Relaxed structures: I-42d CuInTe2(001) on P4mm BaTiO3(100)

2 cells of CuInTe2(001) on 5 of BaTiO3(100), with [110] along [02-1]; the film is strained by +2.8% and +1.3% in the plane and −2.8% along its normal. The learned potential PET-MAD placed the film on the substrate, for up to three pairs of terminations. DFT then relaxed up to 6 Å on each side of the interface, with the rest of the substrate held and the rest of the film rigid, and the same atoms of each slab alone.

The interface (25 Ba, 16 Cu, 16 In, 75 O, 32 Te and 25 Ti atoms), relaxed in r2SCAN+rVV10:
189
Lattice="-7.9523 4.0379 0 -3.9762 -8.0758 0 0 0 60.48" pbc="T T F"
O -3.88 -6.147 7.435
O -7.856 -2.109 7.435
O -3.88 -2.109 7.435
O -7.856 1.929 7.435
O -3.88 1.929 7.435
O -9.894 -4.188 7.457
O -5.917 -4.189 7.457
O -9.893 -0.151 7.457
O -5.917 -0.151 7.457
O -1.941 -0.151 7.457
Ti -6.04 -5.98 7.567
Ti -10.016 -1.942 7.567
Ti -6.04 -1.942 7.567
Ti -2.064 -1.942 7.567
Ti -6.04 2.096 7.567
O -5.942 -6.109 9.447
Ba -7.971 -4.029 9.368
Ba -3.995 -4.029 9.368
O -9.918 -2.072 9.447
O -5.942 -2.072 9.447
O -1.966 -2.072 9.447
Ba -7.971 0.009 9.368
Ba -3.995 0.009 9.368
Ba -0.019 0.009 9.368
O -5.942 1.966 9.447
O -3.928 -6.114 11.435
O -9.921 -4.141 11.437
O -5.945 -4.141 11.437
O -7.904 -2.076 11.435
O -3.928 -2.076 11.435
O -9.921 -0.103 11.437
O -5.945 -0.103 11.437
O -1.969 -0.103 11.437
O -7.904 1.962 11.435
O -3.928 1.962 11.435
Ti -6.033 -5.975 11.453
Ti -10.009 -1.937 11.453
Ti -6.033 -1.937 11.453
Ti -2.057 -1.937 11.453
Ti -6.033 2.101 11.453
Ba -3.976 -8.063 13.421
O -5.964 -6.101 13.421
Ba -7.952 -4.025 13.421
Ba -3.976 -4.025 13.421
O -9.94 -2.064 13.421
O -5.964 -2.063 13.421
O -1.988 -2.063 13.421
Ba -7.952 0.013 13.421
Ba -3.976 0.013 13.421
O -5.964 1.974 13.421
O -3.976 -6.101 15.409
Ti -5.964 -5.989 15.409
O -9.94 -4.123 15.409
O -5.964 -4.123 15.409
O -7.952 -2.064 15.409
O -3.976 -2.063 15.409
Ti -9.94 -1.951 15.409
Ti -5.964 -1.951 15.409
Ti -1.988 -1.951 15.409
O -9.94 -0.085 15.409
O -5.964 -0.085 15.409
O -1.988 -0.085 15.409
O -7.952 1.974 15.409
O -3.976 1.974 15.409
Ti -5.964 2.087 15.409
Ba -3.976 -8.063 17.397
O -5.964 -6.101 17.397
Ba -7.952 -4.025 17.397
Ba -3.976 -4.025 17.397
O -9.94 -2.064 17.397
O -5.964 -2.063 17.397
O -1.988 -2.063 17.397
Ba -7.952 0.013 17.397
Ba -3.976 0.013 17.397
O -5.964 1.974 17.397
O -3.976 -6.101 19.385
Ti -5.964 -5.989 19.385
O -9.94 -4.123 19.385
O -5.964 -4.123 19.385
O -7.952 -2.064 19.385
O -3.976 -2.063 19.385
Ti -9.94 -1.951 19.385
Ti -5.964 -1.951 19.385
Ti -1.988 -1.951 19.385
O -9.94 -0.085 19.385
O -5.964 -0.085 19.385
O -1.988 -0.085 19.385
O -7.952 1.974 19.385
O -3.976 1.974 19.385
Ti -5.964 2.087 19.385
O -2.004 -2.067 21.348
O -5.96 1.955 21.345
Ba -3.984 -8.066 21.359
O -5.956 -6.084 21.351
Ba -7.976 -4.052 21.359
Ba -3.957 -4.053 21.359
O -9.916 -2.065 21.357
O -5.958 -2.057 21.413
Ba -7.972 0.036 21.358
Ba -3.952 0.035 21.358
Ti -5.97 -1.985 23.281
O -3.958 -6.091 23.388
Ti -5.986 -5.988 23.432
O -9.937 -4.106 23.376
O -5.95 -4.073 23.434
O -7.889 -2.072 23.436
O -3.992 -2.071 23.426
Ti -9.968 -1.97 23.414
Ti -2.002 -1.969 23.422
O -9.932 -0.074 23.381
O -5.951 -0.109 23.434
O -1.991 -0.069 23.378
O -7.947 1.97 23.365
O -3.963 1.997 23.368
Ti -5.982 2.084 23.421
O -5.973 -6.105 25.279
Ba -3.952 -4.053 25.345
Ba -7.99 -4.029 25.349
O -9.898 -2.071 25.273
O -1.968 -2.071 25.28
Ba -7.971 0.025 25.305
Ba -3.96 0.041 25.293
Ba -0.031 -0.012 25.3
O -5.957 1.984 25.273
O -5.927 -2.124 25.57
Te -5.849 -1.683 27.662
Te -10.93 -2.294 28.159
Cu -4.238 -1.495 29.804
In -6.525 -0.298 30.113
In -4.747 -6.183 30.182
Cu -10.04 -3.469 30.183
Te -2.564 -0.018 31.206
Te -4.588 -3.59 31.326
Te -6.63 2.399 31.253
Te -8.446 -1.952 31.455
Cu -0.567 -0.689 32.799
In -4.508 1.375 32.834
In -2.5 -4.697 32.889
Cu -6.464 -2.734 32.889
Te -3.667 -6.828 34.362
Te -7.25 -4.674 34.361
Te -5.655 -0.771 34.362
Te -9.238 1.383 34.361
Cu -5.459 -5.752 35.874
In -9.435 -3.732 35.882
In -3.471 -1.713 35.882
Cu -7.447 0.305 35.874
Te -4.399 -3.933 37.378
Te -8.502 -1.514 37.378
Te -2.537 0.505 37.378
Te -6.387 2.124 37.378
Cu -2.474 -4.742 38.893
In -6.45 -2.724 38.898
In -0.486 -0.705 38.898
Cu -4.462 1.315 38.893
Te -7.644 -4.809 40.395
Te -1.679 -2.79 40.395
Te -11.226 -2.655 40.394
Te -5.261 -0.636 40.394
In -5.459 -5.751 41.915
Cu -9.435 -3.733 41.907
Cu -3.471 -1.714 41.907
In -7.447 0.306 41.915
Te -4.525 -3.533 43.41
Te -8.376 -1.914 43.411
Te -2.411 0.105 43.411
Te -6.513 2.524 43.41
In -2.474 -4.743 44.931
Cu -6.45 -2.723 44.926
Cu -0.486 -0.704 44.926
In -4.462 1.314 44.931
Te -3.667 -6.828 46.428
Te -7.25 -4.674 46.427
Te -5.655 -0.771 46.428
Te -9.238 1.383 46.427
In -9.444 -3.691 47.924
In -3.48 -1.672 47.924
Cu -5.444 -5.754 47.968
Cu -7.433 0.303 47.968
Te -4.306 -3.915 49.436
Te -6.294 2.142 49.436
Te -8.469 -1.544 49.492
Te -2.504 0.475 49.492
Cu -2.15 -4.049 50.829
In -6.734 -3.374 50.772
In -0.77 -1.355 50.772
Cu -4.138 2.008 50.829
Te -7.312 -4.896 52.859
Te -9.3 1.16 52.859

The strained slab of I-42d CuInTe2(001) alone (16 Cu, 16 In and 32 Te atoms), relaxed in r2SCAN+rVV10:
64
Lattice="-7.9523 4.0379 0 -3.9762 -8.0758 0 0 0 38.4" pbc="T T F"
Te -11.298 -2.82 6.747
Te -5.334 -0.801 6.747
In -4.761 -5.951 8.779
Cu -9.953 -3.242 8.787
Cu -3.989 -1.224 8.787
In -6.749 0.106 8.779
Te -4.431 -3.438 10.078
Te -6.419 2.619 10.077
Te -8.33 -1.824 10.15
Te -2.366 0.195 10.15
Cu -6.345 -2.626 11.637
Cu -0.381 -0.607 11.637
In -2.392 -4.588 11.673
In -4.38 1.469 11.673
Te -3.557 -6.712 13.16
Te -7.139 -4.558 13.159
Te -5.545 -0.655 13.16
Te -9.127 1.499 13.159
Cu -5.349 -5.636 14.672
In -9.325 -3.616 14.68
In -3.36 -1.597 14.68
Cu -7.337 0.421 14.672
Te -4.289 -3.817 16.176
Te -8.391 -1.398 16.175
Te -2.427 0.621 16.175
Te -6.277 2.24 16.176
Cu -2.364 -4.626 17.691
In -6.34 -2.608 17.696
In -0.376 -0.589 17.696
Cu -4.352 1.431 17.691
Te -7.533 -4.693 19.193
Te -1.569 -2.674 19.193
Te -11.115 -2.539 19.192
Te -5.151 -0.52 19.192
In -5.348 -5.635 20.713
Cu -9.325 -3.617 20.705
Cu -3.361 -1.598 20.705
In -7.336 0.422 20.713
Te -4.415 -3.417 22.208
Te -8.265 -1.798 22.208
Te -2.301 0.221 22.208
Te -6.403 2.64 22.208
In -2.364 -4.627 23.729
Cu -6.34 -2.607 23.724
Cu -0.376 -0.588 23.724
In -4.352 1.43 23.729
Te -3.557 -6.712 25.226
Te -7.139 -4.558 25.224
Te -5.545 -0.655 25.226
Te -9.127 1.499 25.224
In -9.334 -3.575 26.722
In -3.369 -1.556 26.722
Cu -5.334 -5.638 26.765
Cu -7.322 0.419 26.765
Te -4.196 -3.799 28.234
Te -6.184 2.258 28.234
Te -8.358 -1.428 28.29
Te -2.394 0.591 28.29
Cu -8.004 -5.952 29.627
Cu -2.04 -3.933 29.627
In -6.624 -3.258 29.57
In -0.659 -1.239 29.57
Te -7.201 -4.78 31.657
Te -9.189 1.276 31.657

The interface (25 Ba, 16 Cu, 16 In, 75 O, 32 Te and 25 Ti atoms), relaxed in r2SCAN+rVV10:
189
Lattice="-7.9523 4.0379 0 -3.9762 -8.0758 0 0 0 57.6" pbc="T T F"
O -5.971 -6.108 6.729
O -9.947 -2.07 6.729
O -5.971 -2.07 6.729
O -1.995 -2.07 6.729
O -5.971 1.968 6.729
Ba -3.967 -8.055 6.775
Ba -7.943 -4.018 6.775
Ba -3.967 -4.018 6.775
Ba -7.943 0.02 6.775
Ba -3.966 0.02 6.775
O -3.985 -6.096 8.64
Ti -5.949 -6.001 8.622
O -9.943 -4.107 8.632
O -5.966 -4.107 8.632
O -7.961 -2.058 8.64
O -3.985 -2.058 8.64
Ti -9.925 -1.964 8.622
Ti -5.949 -1.964 8.622
Ti -1.972 -1.964 8.622
O -9.943 -0.069 8.632
O -5.966 -0.069 8.632
O -1.99 -0.069 8.632
O -7.961 1.98 8.64
O -3.985 1.98 8.64
Ti -5.949 2.074 8.622
Ba -3.973 -8.062 10.68
O -5.966 -6.103 10.67
Ba -7.949 -4.024 10.68
Ba -3.973 -4.024 10.68
O -9.943 -2.065 10.67
O -5.966 -2.065 10.67
O -1.99 -2.065 10.67
Ba -7.949 0.014 10.68
Ba -3.973 0.014 10.68
O -5.966 1.973 10.67
O -3.976 -6.101 12.64
Ti -5.964 -5.989 12.64
O -9.94 -4.123 12.64
O -5.964 -4.123 12.64
O -7.952 -2.064 12.64
O -3.976 -2.063 12.64
Ti -9.94 -1.951 12.64
Ti -5.964 -1.951 12.64
Ti -1.988 -1.951 12.64
O -9.94 -0.085 12.64
O -5.964 -0.085 12.64
O -1.988 -0.085 12.64
O -7.952 1.974 12.64
O -3.976 1.974 12.64
Ti -5.964 2.087 12.64
Ba -3.976 -8.063 14.628
O -5.964 -6.101 14.628
Ba -7.952 -4.025 14.628
Ba -3.976 -4.025 14.628
O -9.94 -2.064 14.628
O -5.964 -2.063 14.628
O -1.988 -2.063 14.628
Ba -7.952 0.013 14.628
Ba -3.976 0.013 14.628
O -5.964 1.974 14.628
O -3.976 -6.101 16.616
Ti -5.964 -5.989 16.616
O -9.94 -4.123 16.616
O -5.964 -4.123 16.616
O -7.952 -2.064 16.616
O -3.976 -2.063 16.616
Ti -9.94 -1.951 16.616
Ti -5.964 -1.951 16.616
Ti -1.988 -1.951 16.616
O -9.94 -0.085 16.616
O -5.964 -0.085 16.616
O -1.988 -0.085 16.616
O -7.952 1.974 16.616
O -3.976 1.974 16.616
Ti -5.964 2.087 16.616
Ba -3.976 -8.063 18.604
O -5.964 -6.101 18.604
Ba -7.952 -4.025 18.604
Ba -3.976 -4.025 18.604
O -9.94 -2.064 18.604
O -5.964 -2.063 18.604
O -1.988 -2.063 18.604
Ba -7.952 0.013 18.604
Ba -3.976 0.013 18.604
O -5.964 1.974 18.604
Ti -5.999 -1.957 20.525
Ti -6 2.094 20.54
O -3.954 -6.101 20.602
Ti -6.001 -5.974 20.578
O -9.919 -4.139 20.59
O -5.962 -4.113 20.591
O -7.918 -2.077 20.606
O -3.971 -2.079 20.596
Ti -2.021 -1.962 20.566
Ti -9.968 -1.946 20.577
O -9.928 -0.103 20.58
O -5.965 -0.109 20.59
O -1.984 -0.1 20.612
O -7.93 1.962 20.6
O -3.954 1.967 20.603
O -5.953 -6.032 22.611
Ba -11.911 -4.008 22.573
Ba -4.008 -4.045 22.617
O -2.017 -2.179 22.561
O -9.897 -2.079 22.599
Ba -7.985 -0.03 22.645
Ba -3.99 0.005 22.556
O -5.97 1.942 22.576
Ba -7.937 -4.002 22.67
O -5.949 -2.073 22.681
O -1.994 -0.149 24.196
Ti -1.891 -1.925 24.437
Ti -5.969 2.092 24.409
Ti -6.08 -6.064 24.54
O -9.949 -4.214 24.478
Ti -10.088 -1.966 24.538
Ti -5.908 -1.839 24.516
O -3.975 1.962 24.532
O -3.93 -6.179 24.632
O -2.069 -4.161 24.57
O -5.928 -0.064 24.574
O -7.987 1.945 24.55
O -7.826 -2.138 24.74
O -4.015 -2.187 24.765
O -5.8 -4.282 24.879
In -3.98 -3.932 26.316
Te -8.578 -2.403 26.834
Te -2.283 0.157 26.877
Cu -9.901 -0.492 27.861
In -0.259 -0.369 28.552
Cu -3.572 0.925 28.951
Te -6.544 -4.901 29.255
Te -5.082 -1.012 29.288
Te -10.502 -2.465 29.521
Te -8.654 1.07 29.483
Cu -4.869 -5.863 30.931
In -2.949 -1.794 30.896
Cu -6.663 0.124 30.929
In -8.493 -4.013 30.963
Te -3.944 -3.959 32.438
Te -7.526 -1.805 32.439
Te -1.562 0.214 32.439
Te -5.932 2.098 32.438
Cu -5.735 -2.881 33.951
In -9.711 -0.863 33.959
In -3.747 1.156 33.959
Cu -7.723 3.176 33.951
Te -6.794 -4.7 35.455
Te -10.645 -3.081 35.455
Te -4.68 -1.062 35.455
Te -8.782 1.357 35.455
In -4.744 -5.909 36.975
Cu -8.719 -3.891 36.971
Cu -2.755 -1.872 36.971
In -6.731 0.148 36.975
Te -3.55 -3.824 38.472
Te -7.92 -1.94 38.471
Te -1.956 0.079 38.471
Te -5.538 2.233 38.472
In -5.735 -2.882 39.992
Cu -9.711 -0.862 39.984
Cu -3.747 1.157 39.984
In -7.723 3.175 39.992
Te -6.668 -5.1 41.487
Te -10.771 -2.681 41.488
Te -4.806 -0.662 41.488
Te -8.656 0.957 41.487
Cu -4.743 -5.91 43.003
In -8.72 -3.89 43.008
In -2.755 -1.871 43.008
Cu -6.731 0.147 43.003
Te -3.944 -3.959 44.504
Te -7.526 -1.805 44.505
Te -1.562 0.214 44.505
Te -5.932 2.098 44.504
Cu -5.749 -2.879 46.045
In -9.702 -0.904 46.001
In -3.738 1.115 46.001
Cu -7.737 3.178 46.045
Te -6.888 -4.718 47.513
Te -8.876 1.339 47.513
Te -10.678 -3.051 47.569
Te -4.713 -1.032 47.569
In -4.46 -5.259 48.849
In -6.448 0.798 48.849
Cu -9.044 -4.584 48.906
Cu -3.079 -2.565 48.906
Te -3.882 -3.737 50.936
Te -5.87 2.32 50.936
